Relaxed surfaces of Ni3O8 (R-3)

Miller indices refer to the conventional cell with roughly a = 6.6 Å, c = 8.0 Å. A slab's termination, or an adsorbate's site, needn't be the most stable one. Unless it was free, the lattice is the bulk crystal's, which may come from another functional.

A (10-11) slab with CH3 added as an adsorbate (1 C, 3 H, 12 Ni and 32 O atoms, net moment 5.1 μB), relaxed in r2SCAN with the first 22 atoms held:
48
Lattice="-4.5863 4.6597 0 -4.7038 -4.6597 0 0 0 21.8067" pbc="T T F"
O -5.176 -1.679 5.787
O -7.566 -0.128 5.756
O -2.921 -0.128 5.756
O -5.118 2.98 5.787
Ni -4.83 -4.499 6.196
Ni -4.771 0.161 6.196
O -4.496 -2.554 6.56
O -6.71 0.51 6.592
O -2.065 0.51 6.592
O -4.438 2.105 6.56
O -6.678 -1.769 8.145
O -2.033 -1.769 8.145
O -8.983 -0.281 8.066
O -4.338 -0.281 8.066
Ni -4.785 -2.194 8.494
Ni -7.079 0.135 8.494
Ni -2.433 0.135 8.494
Ni -4.727 2.465 8.494
O -2.893 -2.619 8.843
O -2.834 2.04 8.843
O -5.233 -4.108 8.922
O -5.174 0.552 8.922
O -2.843 -0.213 10.345
O -5.123 -1.768 10.36
O -7.47 -0.218 10.371
O -5.061 2.884 10.401
Ni -4.783 -4.557 10.824
Ni -4.723 0.1 10.819
O -4.457 -2.648 11.213
O -6.6 0.511 11.2
O -1.983 0.528 11.164
O -4.442 2.005 11.291
O -4.268 -0.353 12.547
O -8.903 -0.315 12.594
Ni -4.862 -2.036 13.022
Ni -2.517 0.385 13.036
Ni -7.118 0.386 13.107
Ni -4.791 2.692 13.162
O -6.653 -1.451 13.45
O -2.022 -1.433 13.388
O -3.061 -2.434 13.529
O -3.01 2.233 13.62
O -5.521 -3.595 13.666
O -5.417 1.145 14.055
C -5.57 1.367 15.445
H -6.364 2.085 15.674
H -5.816 0.41 15.918
H -4.626 1.721 15.873

A (10-11) slab (12 Ni and 32 O atoms, net moment 6.1 μB), relaxed in r2SCAN with the first 22 atoms held:
44
Lattice="-4.5863 4.6597 0 -4.7038 -4.6597 0 0 0 21.8067" pbc="T T F"
O -5.176 -1.679 5.787
O -7.566 -0.128 5.756
O -2.921 -0.128 5.756
O -5.118 2.98 5.787
Ni -4.83 -4.499 6.196
Ni -4.771 0.161 6.196
O -4.496 -2.554 6.56
O -6.71 0.51 6.592
O -2.065 0.51 6.592
O -4.438 2.105 6.56
O -6.678 -1.769 8.145
O -2.033 -1.769 8.145
O -8.983 -0.281 8.066
O -4.338 -0.281 8.066
Ni -4.785 -2.194 8.494
Ni -7.079 0.135 8.494
Ni -2.433 0.135 8.494
Ni -4.727 2.465 8.494
O -2.893 -2.619 8.843
O -2.834 2.04 8.843
O -5.233 -4.108 8.922
O -5.174 0.552 8.922
O -5.118 -1.772 10.38
O -7.472 -0.221 10.358
O -2.835 -0.221 10.361
O -5.054 2.882 10.383
Ni -4.779 -4.562 10.841
Ni -4.721 0.096 10.833
O -4.458 -2.65 11.241
O -6.61 0.502 11.19
O -1.973 0.508 11.189
O -4.392 2.003 11.24
O -8.864 -0.359 12.614
O -4.246 -0.364 12.606
Ni -4.857 -2.068 13.07
Ni -7.115 0.352 13.09
Ni -2.459 0.354 13.087
Ni -4.794 2.593 13.087
O -6.652 -1.501 13.404
O -2.003 -1.511 13.376
O -3.04 -2.494 13.575
O -2.989 2.183 13.598
O -5.494 -3.649 13.712
O -5.426 1.012 13.698

A (10-11) slab with CO2H added as an adsorbate (1 C, 1 H, 12 Ni and 34 O atoms, net moment 6 μB), relaxed in r2SCAN with the first 22 atoms held:
48
Lattice="-4.5863 4.6597 0 -4.7038 -4.6597 0 0 0 21.8067" pbc="T T F"
O -2.923 -2.715 5.665
O -2.864 1.944 5.665
O -5.216 -4.109 5.758
O -6.552 -1.707 5.828
O -1.907 -1.707 5.828
O -5.157 0.551 5.758
Ni -4.732 -2.256 6.203
Ni -7.018 0.13 6.176
Ni -2.373 0.13 6.176
Ni -4.674 2.404 6.203
O -8.935 -0.309 6.548
O -4.29 -0.309 6.548
O -4.409 -2.667 8.074
O -6.621 0.446 8.058
O -1.976 0.446 8.058
O -4.35 1.993 8.074
Ni -4.787 -4.558 8.49
Ni -4.728 0.102 8.49
O -5.106 -1.789 8.907
O -7.481 -0.243 8.922
O -2.836 -0.243 8.922
O -5.048 2.87 8.907
O -5.254 0.639 10.246
O -0.628 0.603 10.237
O -2.789 -2.743 10.481
O -2.767 1.949 10.461
Ni -4.698 -2.324 10.795
Ni -6.981 0.011 10.817
Ni -2.34 0.017 10.794
Ni -4.639 2.353 10.786
O -6.589 -1.896 11.155
O -6.497 2.737 11.161
O -4.037 -0.602 11.369
O -4.004 4.028 11.376
O -4.294 -2.907 12.693
O -6.481 0.307 12.709
O -1.878 0.283 12.702
O -4.269 1.893 12.723
Ni -4.576 0.016 13.052
Ni -4.482 4.544 13.165
O -5.017 -2.027 13.586
O -7.301 -0.341 13.622
O -2.741 -0.224 13.576
O -4.914 2.711 13.565
C -5.474 -2.681 14.693
H -6.657 -1.212 14.753
O -5.146 -3.822 14.953
O -6.272 -1.924 15.375

A (10-11) slab with CO2H added as an adsorbate (1 C, 1 H, 12 Ni and 34 O atoms, net moment 3.4 μB), relaxed in r2SCAN with the first 22 atoms held:
48
Lattice="-4.5863 4.6597 0 -4.7038 -4.6597 0 0 0 21.8067" pbc="T T F"
O -2.923 -2.715 5.665
O -2.864 1.944 5.665
O -5.216 -4.109 5.758
O -6.552 -1.707 5.828
O -1.907 -1.707 5.828
O -5.157 0.551 5.758
Ni -4.732 -2.256 6.203
Ni -7.018 0.13 6.176
Ni -2.373 0.13 6.176
Ni -4.674 2.404 6.203
O -8.935 -0.309 6.548
O -4.29 -0.309 6.548
O -4.409 -2.667 8.074
O -6.621 0.446 8.058
O -1.976 0.446 8.058
O -4.35 1.993 8.074
Ni -4.787 -4.558 8.49
Ni -4.728 0.102 8.49
O -5.106 -1.789 8.907
O -7.481 -0.243 8.922
O -2.836 -0.243 8.922
O -5.048 2.87 8.907
O -5.289 -4.048 10.211
O -5.138 0.516 10.385
O -2.798 2 10.431
O -2.812 -2.692 10.473
Ni -4.748 -2.299 10.748
Ni -2.342 0.117 10.725
Ni -4.659 2.403 10.823
Ni -7.081 0.041 10.915
O -6.603 -1.87 11.145
O -1.967 -1.81 11.137
O -4.274 -0.331 11.199
O -3.999 3.981 11.693
O -4.341 -2.528 12.629
O -1.929 0.439 12.569
O -4.525 1.882 12.604
O -6.519 0.37 12.791
Ni -4.605 0.105 13.106
Ni -3.718 3.258 13.305
O -4.954 -1.729 13.423
O -2.698 -0.146 13.4
O -7.194 -0.254 13.792
O -4.713 0.517 14.981
O -3.714 2.577 15.065
C -4.243 1.532 15.549
O -4.306 1.486 16.887
H -3.935 2.317 17.212

A (10-11) slab (12 Ni and 32 O atoms, net moment 7.1 μB), relaxed in r2SCAN with the first 22 atoms held:
44
Lattice="-4.5863 4.6597 0 -4.7038 -4.6597 0 0 0 21.8067" pbc="T T F"
O -2.923 -2.715 5.665
O -2.864 1.944 5.665
O -5.216 -4.109 5.758
O -6.552 -1.707 5.828
O -1.907 -1.707 5.828
O -5.157 0.551 5.758
Ni -4.732 -2.256 6.203
Ni -7.018 0.13 6.176
Ni -2.373 0.13 6.176
Ni -4.674 2.404 6.203
O -8.935 -0.309 6.548
O -4.29 -0.309 6.548
O -4.409 -2.667 8.074
O -6.621 0.446 8.058
O -1.976 0.446 8.058
O -4.35 1.993 8.074
Ni -4.787 -4.558 8.49
Ni -4.728 0.102 8.49
O -5.106 -1.789 8.907
O -7.481 -0.243 8.922
O -2.836 -0.243 8.922
O -5.048 2.87 8.907
O -5.32 -4.032 10.241
O -5.255 0.629 10.248
O -2.811 -2.74 10.479
O -2.76 1.922 10.49
Ni -4.705 -2.325 10.783
Ni -6.984 0.011 10.811
Ni -2.339 0.011 10.81
Ni -4.646 2.332 10.786
O -6.575 -1.917 11.172
O -6.509 2.74 11.16
O -4.061 -0.64 11.368
O -4.014 4.017 11.353
O -4.363 -2.848 12.749
O -6.529 0.271 12.748
O -4.313 1.831 12.731
O -1.863 0.268 12.751
Ni -4.583 -0.128 13.095
Ni -4.515 4.524 13.097
O -4.947 -1.997 13.585
O -7.371 -0.345 13.598
O -2.708 -0.302 13.617
O -4.921 2.684 13.556

A (10-11) slab with CO2H added as an adsorbate (1 C, 1 H, 12 Ni and 34 O atoms, net moment 4.3 μB), relaxed in r2SCAN with the first 22 atoms held:
48
Lattice="-4.5863 4.6597 0 -4.7038 -4.6597 0 0 0 21.8067" pbc="T T F"
O -2.923 -2.715 5.665
O -2.864 1.944 5.665
O -5.216 -4.109 5.758
O -6.552 -1.707 5.828
O -1.907 -1.707 5.828
O -5.157 0.551 5.758
Ni -4.732 -2.256 6.203
Ni -7.018 0.13 6.176
Ni -2.373 0.13 6.176
Ni -4.674 2.404 6.203
O -8.935 -0.309 6.548
O -4.29 -0.309 6.548
O -4.409 -2.667 8.074
O -6.621 0.446 8.058
O -1.976 0.446 8.058
O -4.35 1.993 8.074
Ni -4.787 -4.558 8.49
Ni -4.728 0.102 8.49
O -5.106 -1.789 8.907
O -7.481 -0.243 8.922
O -2.836 -0.243 8.922
O -5.048 2.87 8.907
O -5.331 -4.019 10.209
O -5.146 0.529 10.439
O -2.852 -2.672 10.465
O -2.788 1.991 10.478
Ni -4.756 -2.271 10.76
Ni -7.046 0.064 10.847
Ni -2.358 0.105 10.765
Ni -4.665 2.43 10.827
O -6.596 -1.855 11.168
O -1.992 -1.81 11.156
O -4.291 -0.315 11.275
O -8.748 -0.531 11.41
O -4.424 -2.659 12.633
O -1.945 0.35 12.674
O -6.587 0.403 12.804
O -4.358 1.953 12.838
Ni -4.711 -4.609 13.096
Ni -4.627 0.017 13.214
O -5.085 -1.818 13.441
O -2.757 -0.375 13.444
O -4.898 2.832 13.649
O -7.438 -0.071 13.675
O -4.972 0.265 15.023
O -2.959 1.159 15.577
C -4.092 0.793 15.812
H -4.521 0.894 16.83

A (10-11) slab with CO added as an adsorbate (1 C, 12 Ni and 33 O atoms, net moment 4.4 μB), relaxed in r2SCAN with the first 22 atoms held:
46
Lattice="-4.5863 4.6597 0 -4.7038 -4.6597 0 0 0 21.8067" pbc="T T F"
O -2.923 -2.715 5.665
O -2.864 1.944 5.665
O -5.216 -4.109 5.758
O -6.552 -1.707 5.828
O -1.907 -1.707 5.828
O -5.157 0.551 5.758
Ni -4.732 -2.256 6.203
Ni -7.018 0.13 6.176
Ni -2.373 0.13 6.176
Ni -4.674 2.404 6.203
O -8.935 -0.309 6.548
O -4.29 -0.309 6.548
O -4.409 -2.667 8.074
O -6.621 0.446 8.058
O -1.976 0.446 8.058
O -4.35 1.993 8.074
Ni -4.787 -4.558 8.49
Ni -4.728 0.102 8.49
O -5.106 -1.789 8.907
O -7.481 -0.243 8.922
O -2.836 -0.243 8.922
O -5.048 2.87 8.907
O -5.248 -4.095 10.369
O -5.175 0.538 10.403
O -2.883 -2.633 10.455
O -2.855 2.038 10.467
Ni -4.785 -2.194 10.8
Ni -7.079 0.127 10.799
Ni -2.437 0.131 10.808
Ni -4.733 2.46 10.799
O -6.689 -1.77 11.172
O -2.018 -1.786 11.165
O -8.993 -0.279 11.202
O -4.343 -0.285 11.278
O -4.491 -2.621 12.738
O -6.764 0.495 12.668
O -2.015 0.496 12.702
O -4.43 2.146 12.697
Ni -4.825 -4.511 13.081
Ni -4.786 0.178 13.218
O -7.614 -0.189 13.493
O -5.133 3.027 13.465
O -5.14 -1.795 13.562
O -2.835 -0.144 13.557
C -5.152 0.616 15.067
O -5.319 0.882 16.147

A (10-11) slab with CO added as an adsorbate (1 C, 12 Ni and 33 O atoms, net moment 4.9 μB), relaxed in r2SCAN with the first 22 atoms held:
46
Lattice="-4.5863 4.6597 0 -4.7038 -4.6597 0 0 0 21.8067" pbc="T T F"
O -2.923 -2.715 5.665
O -2.864 1.944 5.665
O -5.216 -4.109 5.758
O -6.552 -1.707 5.828
O -1.907 -1.707 5.828
O -5.157 0.551 5.758
Ni -4.732 -2.256 6.203
Ni -7.018 0.13 6.176
Ni -2.373 0.13 6.176
Ni -4.674 2.404 6.203
O -8.935 -0.309 6.548
O -4.29 -0.309 6.548
O -4.409 -2.667 8.074
O -6.621 0.446 8.058
O -1.976 0.446 8.058
O -4.35 1.993 8.074
Ni -4.787 -4.558 8.49
Ni -4.728 0.102 8.49
O -5.106 -1.789 8.907
O -7.481 -0.243 8.922
O -2.836 -0.243 8.922
O -5.048 2.87 8.907
O -5.223 0.64 10.248
O -0.627 0.622 10.226
O -2.801 -2.736 10.477
O -2.766 1.944 10.458
Ni -4.699 -2.305 10.804
Ni -6.975 0.017 10.796
Ni -2.34 0.017 10.802
Ni -4.647 2.333 10.784
O -6.591 -1.895 11.151
O -6.498 2.736 11.159
O -4.036 -0.608 11.444
O -4.04 4.001 11.354
O -4.292 1.887 12.638
O -4.301 -2.988 12.731
O -6.495 0.224 12.726
O -1.801 0.294 12.692
Ni -4.435 4.493 13.08
Ni -4.51 0.002 13.166
O -7.298 -0.463 13.517
O -4.931 2.746 13.474
O -2.61 -0.157 13.616
C -4.656 -2.684 13.971
O -4.807 -1.509 14.354
O -4.82 -3.745 14.67

A (10-11) slab with C added as an adsorbate (1 C, 12 Ni and 32 O atoms, net moment 2.2 μB), relaxed in RPBE with the first 22 atoms held:
45
Lattice="-4.7063 4.7866 0 -4.8231 -4.7866 0 0 0 21.9967" pbc="T T F"
O -2.976 -2.785 5.667
O -2.917 2.002 5.667
O -5.334 -4.221 5.775
O -6.709 -1.763 5.768
O -1.944 -1.763 5.768
O -5.275 0.566 5.775
Ni -4.85 -2.325 6.212
Ni -7.174 0.125 6.186
Ni -2.409 0.125 6.186
Ni -4.792 2.461 6.212
O -9.159 -0.321 6.561
O -4.394 -0.321 6.561
O -4.532 -2.75 8.129
O -6.787 0.432 8.116
O -2.022 0.432 8.116
O -4.473 2.036 8.129
Ni -4.9 -4.697 8.556
Ni -4.842 0.09 8.556
O -5.21 -1.856 8.983
O -7.661 -0.251 8.996
O -2.896 -0.251 8.996
O -5.152 2.93 8.983
O -0.539 0.521 10.54
O -5.286 0.557 10.509
O -2.956 -2.769 10.64
O -2.927 2.045 10.733
Ni -4.903 -2.286 10.937
Ni -4.852 2.512 10.874
Ni -7.23 0.087 10.974
Ni -2.476 0.1 10.97
O -2.046 -1.903 11.294
O -6.817 -1.848 11.342
O -4.41 -0.303 11.386
O -4.401 4.421 11.443
O -4.593 -2.618 12.896
O -2.079 0.154 12.944
O -6.761 0.429 12.926
Ni -4.845 -4.499 13.334
Ni -4.856 -0.036 13.349
O -5.321 -1.809 13.743
O -7.718 -0.05 13.823
O -3.147 0.525 13.773
O -0.604 0.268 15.765
C -1.457 0.808 16.376
O -2.283 1.333 17.015

A (10-11) slab with C added as an adsorbate (1 C, 12 Ni and 32 O atoms, net moment 0.7 μB), relaxed in RPBE with the first 22 atoms held:
45
Lattice="-4.7063 4.7866 0 -4.8231 -4.7866 0 0 0 21.9967" pbc="T T F"
O -5.3 -1.709 5.815
O -7.781 -0.131 5.763
O -3.016 -0.131 5.763
O -5.241 3.078 5.815
Ni -4.947 -4.654 6.191
Ni -4.888 0.132 6.191
O -4.621 -2.619 6.578
O -6.905 0.502 6.6
O -2.141 0.502 6.6
O -4.563 2.168 6.578
O -9.206 -0.309 8.124
O -4.442 -0.309 8.124
O -6.839 -1.84 8.22
O -2.074 -1.84 8.22
Ni -4.897 -2.273 8.56
Ni -7.25 0.12 8.56
Ni -2.485 0.12 8.56
Ni -4.838 2.513 8.56
O -2.954 -2.707 8.9
O -2.896 2.08 8.9
O -5.351 -4.237 8.996
O -5.293 0.549 8.996
O -5.258 -1.902 10.502
O -2.942 -0.261 10.468
O -7.638 -0.239 10.471
O -5.137 2.991 10.499
Ni -4.847 0.045 10.915
Ni -4.865 -4.701 11.005
O -6.758 0.45 11.343
O -4.596 -2.776 11.432
O -4.492 2.106 11.403
O -2.127 0.357 11.456
O -4.468 -0.496 12.667
O -8.984 -0.323 12.822
Ni -5.271 -2.091 13.122
Ni -4.8 2.74 13.144
Ni -2.786 -0.155 13.188
Ni -7.396 0.757 13.154
O -5.934 1.576 13.717
O -1.684 1.345 13.914
O -3.637 -2.543 14.209
O -6.444 -1.329 14.444
O -2.958 -1.427 14.544
C -2.353 2.371 14.504
O -3.512 2.29 14.94

A (10-11) slab with OH added as an adsorbate (1 H, 12 Ni and 33 O atoms, net moment 6.1 μB), relaxed in r2SCAN with the first 22 atoms held:
46
Lattice="-4.5863 4.6597 0 -4.7038 -4.6597 0 0 0 21.8067" pbc="T T F"
O -2.923 -2.715 5.665
O -2.864 1.944 5.665
O -5.216 -4.109 5.758
O -6.552 -1.707 5.828
O -1.907 -1.707 5.828
O -5.157 0.551 5.758
Ni -4.732 -2.256 6.203
Ni -7.018 0.13 6.176
Ni -2.373 0.13 6.176
Ni -4.674 2.404 6.203
O -8.935 -0.309 6.548
O -4.29 -0.309 6.548
O -4.409 -2.667 8.074
O -6.621 0.446 8.058
O -1.976 0.446 8.058
O -4.35 1.993 8.074
Ni -4.787 -4.558 8.49
Ni -4.728 0.102 8.49
O -5.106 -1.789 8.907
O -7.481 -0.243 8.922
O -2.836 -0.243 8.922
O -5.048 2.87 8.907
O -5.3 -4.016 10.242
O -5.262 0.623 10.238
O -2.829 -2.728 10.477
O -2.755 1.913 10.479
Ni -4.712 -2.321 10.794
Ni -6.984 0.011 10.801
Ni -2.347 0.008 10.811
Ni -4.648 2.328 10.775
O -6.572 -1.926 11.163
O -1.935 -1.91 11.159
O -4.105 -0.631 11.41
O -3.999 4.01 11.359
O -4.376 -2.819 12.645
O -1.887 0.231 12.746
O -6.486 0.251 12.758
O -4.283 1.765 12.762
Ni -4.508 4.524 13.076
Ni -4.545 -0.18 13.178
O -5.014 -1.982 13.468
O -2.684 -0.448 13.565
O -7.333 -0.262 13.616
O -4.816 2.631 13.603
O -4.836 0.113 14.923
H -5.009 1.059 15.031

A (10-11) slab (12 Ni and 32 O atoms, net moment 7 μB), relaxed in r2SCAN with the first 22 atoms held:
44
Lattice="-4.5863 4.6597 0 -4.7038 -4.6597 0 0 0 21.8067" pbc="T T F"
O -2.923 -2.715 5.665
O -2.864 1.944 5.665
O -5.216 -4.109 5.758
O -6.552 -1.707 5.828
O -1.907 -1.707 5.828
O -5.157 0.551 5.758
Ni -4.732 -2.256 6.203
Ni -7.018 0.13 6.176
Ni -2.373 0.13 6.176
Ni -4.674 2.404 6.203
O -8.935 -0.309 6.548
O -4.29 -0.309 6.548
O -4.409 -2.667 8.074
O -6.621 0.446 8.058
O -1.976 0.446 8.058
O -4.35 1.993 8.074
Ni -4.787 -4.558 8.49
Ni -4.728 0.102 8.49
O -5.106 -1.789 8.907
O -7.481 -0.243 8.922
O -2.836 -0.243 8.922
O -5.048 2.87 8.907
O -5.313 -4.031 10.249
O -5.264 0.627 10.24
O -2.819 -2.736 10.486
O -2.755 1.921 10.481
Ni -4.708 -2.327 10.786
Ni -6.984 0.013 10.812
Ni -2.341 0.009 10.812
Ni -4.647 2.335 10.783
O -6.571 -1.92 11.164
O -6.516 2.744 11.168
O -4.078 -0.641 11.344
O -3.999 4.019 11.373
O -4.382 -2.815 12.718
O -6.493 0.277 12.755
O -1.903 0.263 12.751
O -4.298 1.791 12.754
Ni -4.581 -0.133 13.096
Ni -4.522 4.525 13.097
O -5.002 -1.954 13.53
O -2.751 -0.374 13.585
O -7.338 -0.283 13.628
O -4.866 2.639 13.603

A (10-11) slab with Cl added as an adsorbate (1 Cl, 12 Ni and 32 O atoms, net moment 3 μB), relaxed in RPBE with the first 22 atoms held:
45
Lattice="-4.7063 4.7866 0 -4.8231 -4.7866 0 0 0 21.9967" pbc="T T F"
O -2.976 -2.785 5.667
O -2.917 2.002 5.667
O -5.334 -4.221 5.775
O -6.709 -1.763 5.768
O -1.944 -1.763 5.768
O -5.275 0.566 5.775
Ni -4.85 -2.325 6.212
Ni -7.174 0.125 6.186
Ni -2.409 0.125 6.186
Ni -4.792 2.461 6.212
O -9.159 -0.321 6.561
O -4.394 -0.321 6.561
O -4.532 -2.75 8.129
O -6.787 0.432 8.116
O -2.022 0.432 8.116
O -4.473 2.036 8.129
Ni -4.9 -4.697 8.556
Ni -4.842 0.09 8.556
O -5.21 -1.856 8.983
O -7.661 -0.251 8.996
O -2.896 -0.251 8.996
O -5.152 2.93 8.983
O -0.537 0.545 10.473
O -2.965 -2.711 10.601
O -5.302 0.555 10.55
O -2.896 2.066 10.602
Ni -4.899 -2.279 10.934
Ni -7.246 0.11 10.941
Ni -2.485 0.115 10.935
Ni -4.843 2.505 10.937
O -6.83 -1.856 11.287
O -2.078 -1.844 11.285
O -9.212 -0.317 11.333
O -4.449 -0.292 11.43
O -4.637 -2.663 12.864
O -6.933 0.475 12.883
O -2.129 0.456 12.857
O -4.545 2.209 12.903
Ni -4.936 -4.648 13.281
Ni -4.829 0.08 13.412
O -5.324 -1.802 13.645
O -5.232 3.096 13.636
O -2.936 -0.273 13.658
O -7.797 -0.167 13.684
Cl -5.108 0.47 15.533
